Relaxed surfaces of SiCu3 (Pmmn)

Miller indices refer to the conventional cell with roughly a = 5.1 Å, b = 4.1 Å, c = 4.4 Å. A slab's termination, or an adsorbate's site, needn't be the most stable one. Unless it was free, the lattice is the bulk crystal's, which may come from another functional.

A (211) slab (36 Cu and 12 Si atoms), relaxed in r2SCAN:
48
Lattice="6.0324 0 0 -0.5043 7.9053 0 0 0 24.2794" pbc="T T F"
Cu 1.387 3.552 7.121
Si 2.884 1.481 7.167
Cu 5.574 5.496 7.2
Cu 4 7.524 7.179
Cu 4.692 3.16 7.36
Si 3.191 5.194 7.36
Cu 1.574 7.098 7.43
Cu 0.484 1.231 7.484
Cu 4.504 1.299 9.037
Cu 1.27 5.203 9.033
Si -0.328 7.17 8.961
Cu 2.835 3.25 9.105
Si 0.334 2.915 9.27
Cu 2.077 0.876 9.433
Cu 3.234 6.781 9.449
Cu 4.787 4.826 9.455
Cu 0.078 0.959 10.902
Cu 4.522 2.885 11.03
Si 2.899 4.853 11.029
Cu 1.219 6.85 10.965
Si 3.646 0.583 11.324
Cu 0.456 4.468 11.34
Cu 2.055 2.549 11.406
Cu 4.811 6.493 11.361
Cu 1.718 0.598 12.873
Cu 4.49 4.559 12.918
Cu 2.812 6.584 12.94
Si 0.127 2.564 12.956
Cu 5.283 0.261 13.25
Cu 2.05 4.202 13.315
Si 0.369 6.199 13.25
Cu 3.695 2.187 13.378
Cu 1.696 2.271 14.846
Cu 0.035 4.271 14.83
Cu 4.513 6.226 14.824
Si 3.439 0.231 15.01
Cu 5.301 1.847 15.243
Cu 1.998 5.848 15.246
Cu 0.433 7.802 15.174
Si 3.597 3.882 15.318
Cu 3.289 1.915 16.796
Cu 1.695 3.954 16.85
Si 0.077 5.857 16.92
Cu 4.609 7.892 16.919
Si 0.889 1.665 17.112
Cu 5.301 3.527 17.101
Cu 3.726 5.556 17.08
Cu 1.881 7.5 17.158

A (012) slab (36 Cu and 12 Si atoms), relaxed in r2SCAN:
48
Lattice="5.134 0 0 0 9.2957 0 0 0 24.3338" pbc="T T F"
Cu 3.851 0.038 7.143
Si 1.284 0.222 7.14
Cu 2.569 4.838 7.247
Cu 5.132 4.838 7.247
Cu 1.284 7.068 7.336
Cu 2.58 2.224 7.5
Cu 5.121 2.224 7.5
Si 3.851 6.84 7.505
Si 1.284 3.741 8.96
Cu 3.851 3.707 9.097
Cu 2.57 8.391 9.067
Cu 5.131 8.391 9.067
Cu 1.284 1.242 9.431
Si 3.851 1.211 9.462
Cu 2.568 5.901 9.484
Cu 5.133 5.901 9.484
Cu 2.571 2.713 11.011
Cu 5.13 2.713 11.011
Si 1.284 7.397 10.976
Cu 3.851 7.371 11.063
Cu 1.284 4.862 11.332
Cu 0.002 0.203 11.389
Cu 2.565 0.203 11.389
Si 3.851 4.8 11.428
Si 1.284 1.72 12.905
Cu 2.57 6.317 12.945
Cu 5.132 6.317 12.945
Cu 3.851 1.658 13.001
Cu 0.004 3.807 13.323
Cu 2.563 3.807 13.323
Cu 1.284 8.445 13.27
Si 3.851 8.419 13.358
Cu 0.001 0.619 14.85
Cu 2.566 0.619 14.85
Si 1.284 5.309 14.872
Cu 3.851 5.279 14.903
Cu 1.284 2.813 15.237
Cu 0.003 7.425 15.266
Cu 2.564 7.425 15.266
Si 3.851 2.78 15.374
Cu 0.013 4.296 16.834
Cu 2.554 4.296 16.834
Si 1.284 8.976 16.829
Cu 3.851 8.748 16.998
Cu 0.002 1.682 17.087
Cu 2.565 1.682 17.087
Si 3.851 6.298 17.194
Cu 1.284 6.482 17.191

A (312) slab (48 Cu and 16 Si atoms), relaxed in r2SCAN:
64
Lattice="7.9214 0 0 -1.7209 9.135 0 0 0 24.2138" pbc="T T F"
Cu 5.757 1.572 7.27
Si 3.696 0.524 7.543
Cu 3.68 2.928 7.564
Cu 1.581 1.536 7.683
Cu 0.07 8.221 7.84
Si 7.505 0.063 7.856
Cu 5.929 6.793 8.07
Cu 3.67 7.981 8.075
Si 5.626 3.831 8.341
Cu 3.828 5.342 8.285
Cu 1.633 6.339 8.506
Si 1.764 3.813 8.581
Cu -0.369 2.415 8.803
Cu -0.347 4.934 8.768
Cu 5.555 0.929 9.551
Cu 3.178 1.806 9.692
Cu 1.773 8.53 9.688
Cu 1.086 0.375 9.919
Si -0.337 7.024 9.932
Cu 5.525 5.572 10.213
Cu 5.301 8.091 10.18
Si 3.304 6.663 10.282
Cu 3.539 4.104 10.422
Cu 1.213 5.098 10.711
Cu 1.2 2.649 10.862
Cu 6.796 3.564 10.912
Si 7.154 1.16 11.321
Cu 4.92 2.11 11.607
Cu 3.332 8.742 11.659
Si 2.829 0.728 11.797
Cu 1.276 7.377 11.82
Cu -0.749 5.849 12.067
Cu -1.015 8.421 12.147
Si 5.049 4.406 12.417
Cu 4.88 6.892 12.394
Cu 2.958 3.024 12.607
Cu 2.825 5.527 12.555
Si 0.724 3.975 12.893
Cu 1.081 1.571 13.302
Cu 6.678 2.486 13.351
Cu 6.665 0.036 13.503
Cu 4.339 1.031 13.791
Si 2.853 7.607 13.932
Cu 0.856 6.179 14.034
Cu 0.632 8.697 14.001
Cu 6.792 4.76 14.294
Si 6.494 7.246 14.282
Cu 4.7 3.328 14.522
Cu 4.384 5.74 14.526
Cu 2.323 4.206 14.662
Cu 0.303 0.2 15.446
Cu 0.325 2.719 15.411
Si 6.113 1.322 15.632
Cu 4.524 7.931 15.708
Si 2.251 1.303 15.872
Cu 2.328 8.928 15.929
Cu 2.487 6.289 16.138
Cu 0.228 7.477 16.144
Si 0.372 5.071 16.358
Cu 6.087 6.049 16.373
Cu 6.297 3.598 16.53
Cu 4.198 2.206 16.65
Si 4.182 4.611 16.671
Cu 2.121 3.563 16.944

A (312) slab (72 Cu and 24 Si atoms), relaxed in r2SCAN:
96
Lattice="7.9214 0 0 -1.7209 9.135 0 0 0 29.3593" pbc="T T F"
Cu 5.766 1.57 7.245
Si 3.702 0.495 7.511
Cu 3.694 2.92 7.514
Cu 1.575 1.525 7.657
Si 7.495 0.048 7.835
Cu 0.058 8.2 7.831
Cu 5.925 6.72 8.075
Cu 3.669 7.954 8.06
Si 5.677 3.884 8.155
Cu 3.815 5.285 8.349
Cu 1.637 6.334 8.528
Si 1.786 3.788 8.638
Cu -0.378 2.42 8.82
Cu -0.336 4.918 8.788
Cu 5.555 0.907 9.52
Cu 3.188 1.822 9.613
Cu 1.769 8.528 9.68
Cu 1.07 0.414 9.876
Si -0.337 7.014 9.948
Cu 5.303 8.067 10.12
Cu 5.52 5.517 10.256
Si 3.305 6.656 10.302
Cu 3.473 4.106 10.566
Cu 1.187 5.134 10.738
Cu 1.283 2.675 10.903
Cu 6.868 3.585 10.988
Si 7.131 1.169 11.295
Cu 4.873 2.173 11.515
Cu 3.387 8.782 11.641
Si 2.838 0.749 11.713
Cu 1.348 7.375 11.833
Cu -0.978 8.37 12.031
Cu -0.744 5.857 12.147
Cu 4.859 6.865 12.361
Si 5.053 4.38 12.516
Cu 2.809 5.449 12.67
Cu 2.964 2.953 12.867
Si 0.732 4.011 12.921
Cu 0.952 1.518 13.147
Cu 6.571 2.534 13.325
Cu 6.789 0.037 13.487
Cu 4.446 0.997 13.711
Si 2.942 7.626 13.84
Cu 0.677 8.699 13.939
Cu 0.887 6.198 14.104
Si -1.367 7.256 14.202
Cu 6.781 4.773 14.406
Cu 4.439 5.739 14.59
Cu 4.661 3.276 14.77
Cu 2.319 4.242 14.953
Si 2.546 1.759 15.158
Cu 0.292 2.817 15.255
Cu 0.502 0.316 15.42
Si 6.158 1.389 15.52
Cu 4.654 8.019 15.648
Cu 2.311 8.978 15.872
Cu 2.529 6.481 16.034
Cu 0.226 7.497 16.212
Si 0.447 5.004 16.438
Cu 6.136 6.062 16.492
Cu 6.291 3.567 16.69
Si 4.048 4.635 16.844
Cu 4.242 2.15 16.998
Cu 1.923 3.159 17.212
Cu 2.157 0.645 17.329
Cu -0.169 1.64 17.526
Si 6.262 8.267 17.646
Cu 5.713 0.233 17.718
Cu 4.228 6.843 17.845
Si 1.969 7.847 18.064
Cu 2.232 5.43 18.371
Cu -0.104 6.34 18.456
Cu -0.008 3.881 18.621
Cu 5.627 4.909 18.793
Si 5.795 2.359 19.057
Cu 3.58 3.499 19.103
Cu 3.797 0.948 19.239
Si 1.516 2.001 19.411
Cu 0.109 8.601 19.483
Cu 7.332 0.487 19.68
Cu 5.913 7.193 19.747
Cu 3.546 8.108 19.839
Cu 1.557 6.595 20.539
Cu 1.515 4.098 20.571
Si -0.607 5.228 20.722
Cu -0.458 2.681 20.831
Cu 5.285 3.731 21.01
Si 3.423 5.131 21.204
Cu 5.431 1.061 21.3
Cu 3.175 2.295 21.285
Cu 1.121 0.816 21.528
Si 1.605 8.968 21.524
Cu -0.396 7.49 21.702
Cu 5.406 6.095 21.845
Si 5.398 8.52 21.849
Cu 3.334 7.445 22.114

A (103) slab (48 Cu and 16 Si atoms), relaxed in r2SCAN:
64
Lattice="4.0833 0 0 0 16.0294 0 0 0 26.1011" pbc="T T F"
Si 3.063 13.04 7.332
Cu 1.021 14.344 7.432
Cu 3.063 10.631 7.916
Cu 3.063 1.519 8.208
Cu 1.021 12.028 8.151
Cu 1.021 2.848 8.49
Si 3.063 8.292 8.655
Cu 3.063 15.043 8.66
Si 1.021 0.424 8.811
Cu 1.021 9.598 8.902
Cu 3.063 5.864 9.151
Cu 1.021 7.226 9.508
Si 3.063 3.467 9.639
Cu 3.063 12.529 9.687
Cu 1.021 13.983 9.901
Cu 1.021 4.733 10.157
Cu 3.063 10.041 10.416
Cu 3.063 0.737 10.497
Si 1.021 11.441 10.591
Cu 1.021 2.232 10.837
Cu 3.063 7.608 11.018
Cu 1.021 8.989 11.445
Si 3.063 14.406 11.371
Cu 1.021 15.812 11.532
Cu 3.063 5.16 11.619
Si 1.021 6.508 11.941
Cu 3.063 11.886 12.059
Cu 3.063 2.718 12.169
Cu 1.021 13.336 12.316
Cu 1.021 4.113 12.687
Si 3.063 9.447 12.91
Cu 3.063 0.258 12.983
Cu 1.021 10.825 13.118
Si 1.021 1.636 13.191
Cu 3.063 6.97 13.414
Cu 3.063 13.777 13.786
Cu 1.021 8.365 13.932
Cu 1.021 15.226 14.042
Si 3.063 4.575 14.16
Cu 1.021 5.923 14.482
Cu 3.063 11.3 14.569
Cu 3.063 2.094 14.656
Si 1.021 12.706 14.73
Cu 1.021 3.476 15.083
Cu 3.063 8.851 15.264
Si 3.063 15.671 15.51
Cu 1.021 10.346 15.604
Cu 1.021 1.042 15.685
Cu 3.063 6.35 15.944
Cu 3.063 13.129 16.2
Cu 1.021 14.584 16.414
Si 1.021 7.616 16.463
Cu 3.063 3.857 16.593
Cu 1.021 5.219 16.95
Cu 3.063 1.485 17.199
Si 3.063 10.659 17.291
Si 1.021 2.791 17.446
Cu 1.021 12.069 17.441
Cu 3.063 8.235 17.611
Cu 1.021 9.564 17.893
Cu 3.063 15.084 17.95
Cu 1.021 0.452 18.185
Cu 3.063 12.769 18.669
Si 1.021 14.072 18.769

A (013) slab (48 Cu and 16 Si atoms), relaxed in r2SCAN:
64
Lattice="5.134 0 0 0 13.0299 0 0 0 24.6921" pbc="T T F"
Cu 1.284 1.806 7.215
Si 3.851 1.736 7.311
Cu 2.593 12.701 7.265
Cu 5.108 12.701 7.265
Si 1.284 8.183 7.805
Cu 3.851 7.983 7.851
Cu 2.581 10.199 7.887
Cu 5.12 10.199 7.887
Cu 2.589 3.551 8.448
Cu 5.112 3.551 8.448
Cu 1.284 5.796 8.364
Si 3.851 5.611 8.586
Si 1.284 11.918 9.109
Cu 2.571 1.116 9.336
Cu 5.13 1.116 9.336
Cu 3.851 11.912 9.264
Cu 2.569 7.355 9.899
Cu 5.132 7.355 9.899
Cu 1.284 9.513 9.947
Si 3.851 9.489 9.969
Si 1.284 2.821 10.55
Cu 3.851 2.811 10.64
Cu 0.012 4.938 10.594
Cu 2.555 4.938 10.594
Cu 1.284 0.354 11.304
Cu 2.569 11.21 11.278
Cu 5.132 11.21 11.278
Si 3.851 0.309 11.414
Si 1.284 6.643 11.9
Cu 3.851 6.58 12.029
Cu 2.569 8.769 12.035
Cu 5.132 8.769 12.035
Cu 0.002 2.048 12.657
Cu 2.565 2.048 12.657
Cu 1.284 4.236 12.663
Si 3.851 4.174 12.792
Si 1.284 10.508 13.278
Cu 3.851 10.463 13.388
Cu 0.002 12.636 13.414
Cu 2.565 12.636 13.414
Cu 2.579 5.879 14.098
Cu 5.122 5.879 14.098
Cu 1.284 8.005 14.052
Si 3.851 7.995 14.142
Si 1.284 1.327 14.723
Cu 3.851 1.303 14.745
Cu 0.002 3.462 14.793
Cu 2.565 3.462 14.793
Cu 0.004 9.701 15.356
Cu 2.563 9.701 15.356
Cu 1.284 11.934 15.428
Si 3.851 11.928 15.583
Si 1.284 5.206 16.106
Cu 0.022 7.265 16.244
Cu 2.545 7.265 16.244
Cu 3.851 5.02 16.328
Cu 0.014 0.618 16.805
Cu 2.553 0.618 16.805
Cu 1.284 2.834 16.842
Si 3.851 2.633 16.887
Si 1.284 9.08 17.381
Cu 0.026 11.145 17.427
Cu 2.541 11.145 17.427
Cu 3.851 9.011 17.477

A (031) slab (48 Cu and 16 Si atoms), relaxed in r2SCAN:
64
Lattice="5.134 0 0 0 13.9325 0 0 0 25.6334" pbc="T T F"
Cu 0.035 10.411 7.283
Cu 2.532 10.411 7.283
Si 1.284 8.376 7.726
Cu 3.851 8.359 7.818
Cu 0.031 6.331 8.397
Cu 2.536 6.331 8.397
Si 3.851 11.766 8.702
Cu 1.284 12.083 8.756
Si 1.284 4.286 9.013
Cu 3.851 4.282 9.039
Cu 0.012 2.222 9.612
Cu 2.555 2.222 9.612
Cu 0.001 9.733 9.598
Cu 2.566 9.733 9.598
Cu 3.851 0.028 10.032
Si 3.851 7.53 10.138
Si 1.284 0.216 10.175
Cu 1.284 7.717 10.173
Cu 0.013 5.562 10.852
Cu 2.554 5.562 10.852
Cu 2.594 11.918 10.874
Cu 5.107 11.918 10.874
Si 3.851 3.419 11.397
Cu 1.284 3.532 11.453
Si 1.284 9.863 11.641
Cu 3.851 9.698 11.71
Cu 2.574 1.379 12.008
Cu 5.128 1.379 12.008
Cu 2.576 7.587 12.317
Cu 5.125 7.587 12.317
Si 3.851 13.181 12.603
Cu 1.284 13.269 12.569
Si 1.284 5.538 13.031
Cu 3.851 5.45 13.064
Cu 0.009 11.133 13.316
Cu 2.558 11.133 13.316
Cu 0.006 3.408 13.625
Cu 2.561 3.408 13.625
Cu 1.284 9.021 13.923
Si 3.851 8.857 13.993
Cu 3.851 1.255 14.18
Si 1.284 1.368 14.236
Cu 0.027 6.802 14.76
Cu 2.54 6.802 14.76
Cu 2.581 13.158 14.782
Cu 5.121 13.158 14.782
Si 3.851 4.571 15.458
Cu 3.851 11.003 15.46
Si 1.284 11.19 15.495
Cu 1.284 4.759 15.601
Cu 2.58 2.564 16.021
Cu 5.122 2.564 16.021
Cu 2.568 8.987 16.035
Cu 5.133 8.987 16.035
Cu 1.284 0.505 16.595
Si 3.851 0.501 16.621
Cu 3.851 6.636 16.878
Si 1.284 6.953 16.932
Cu 2.598 12.388 17.237
Cu 5.103 12.388 17.237
Cu 1.284 10.361 17.815
Si 3.851 10.343 17.907
Cu 2.602 8.309 18.351
Cu 5.099 8.309 18.351

A (302) slab (48 Cu and 16 Si atoms), relaxed in r2SCAN:
64
Lattice="4.0833 0 0 0 16.8189 0 0 0 25.1339" pbc="T T F"
Cu 1.021 15.786 7.261
Cu 1.021 1.433 7.559
Cu 3.063 14.524 7.697
Si 3.063 0.148 7.815
Si 1.021 3.929 7.893
Cu 3.063 2.589 8.247
Cu 1.021 6.376 8.179
Cu 1.021 8.987 8.521
Cu 3.063 5.033 8.606
Cu 1.021 11.47 8.829
Si 1.021 13.943 8.827
Cu 3.063 7.653 8.915
Si 3.063 10.21 9.142
Cu 3.063 12.691 9.465
Cu 1.021 16.586 9.548
Cu 1.021 2.386 9.882
Cu 3.063 15.17 10.024
Cu 1.021 4.867 10.246
Cu 3.063 0.944 10.272
Si 1.021 7.398 10.351
Si 3.063 3.566 10.647
Cu 1.021 9.971 10.825
Cu 3.063 6.127 10.976
Cu 1.021 12.578 11.113
Cu 3.063 8.617 11.239
Cu 1.021 14.996 11.51
Cu 3.063 11.191 11.585
Si 1.021 0.679 11.784
Si 3.063 13.711 12.044
Cu 1.021 3.282 12.226
Cu 3.063 16.229 12.331
Cu 1.021 5.915 12.533
Cu 3.063 1.883 12.601
Cu 1.021 8.388 12.803
Cu 3.063 4.516 12.908
Si 1.021 10.906 13.09
Si 3.063 7.119 13.35
Cu 1.021 13.426 13.549
Cu 3.063 9.621 13.624
Cu 1.021 16 13.895
Cu 3.063 12.039 14.021
Cu 1.021 1.671 14.158
Cu 3.063 14.646 14.309
Si 1.021 4.232 14.487
Si 3.063 0.4 14.782
Cu 3.063 2.931 14.887
Cu 1.021 6.854 14.862
Cu 1.021 9.447 15.11
Cu 3.063 5.412 15.251
Cu 3.063 8.031 15.585
Cu 1.021 11.926 15.669
Si 1.021 14.407 15.991
Cu 1.021 0.146 16.219
Si 3.063 10.674 16.307
Cu 3.063 13.147 16.305
Cu 1.021 2.765 16.528
Cu 3.063 15.63 16.613
Cu 1.021 5.209 16.887
Cu 3.063 1.422 16.955
Si 3.063 3.87 17.241
Si 1.021 7.651 17.319
Cu 1.021 10.093 17.437
Cu 3.063 6.366 17.575
Cu 3.063 8.831 17.873

A (110) slab (24 Cu and 8 Si atoms), relaxed in r2SCAN:
32
Lattice="4.4402 0 0 0 6.5599 0 0 0 26.9232" pbc="T T F"
Cu 2.769 5.789 7.474
Si 0.612 4.623 7.683
Cu 2.794 3.456 7.924
Cu 0.603 0.374 8.111
Si 2.844 1.228 8.672
Cu 0.584 2.667 9.023
Cu 3.831 5.349 9.64
Cu 2.87 3.118 10.345
Cu 1.666 6.441 10.347
Cu 3.881 0.938 10.901
Cu 0.783 4.11 11.15
Si 1.436 1.873 11.876
Si 3.009 5.109 11.89
Cu 3.693 2.846 12.676
Cu 0.703 6.147 12.651
Cu 2.9 0.567 13.358
Cu 1.54 3.862 13.565
Cu 0.748 1.583 14.247
Cu 3.738 4.842 14.272
Si 3.005 2.556 15.047
Si 1.431 5.88 15.033
Cu 3.657 0.319 15.773
Cu 0.559 3.491 16.022
Cu 1.57 1.311 16.578
Cu 2.774 4.548 16.576
Cu 0.61 5.64 17.283
Cu 3.856 1.762 17.9
Si 1.596 3.201 18.251
Cu 3.837 4.056 18.812
Cu 1.646 0.973 18.999
Si 3.828 6.366 19.24
Cu 1.672 5.2 19.449
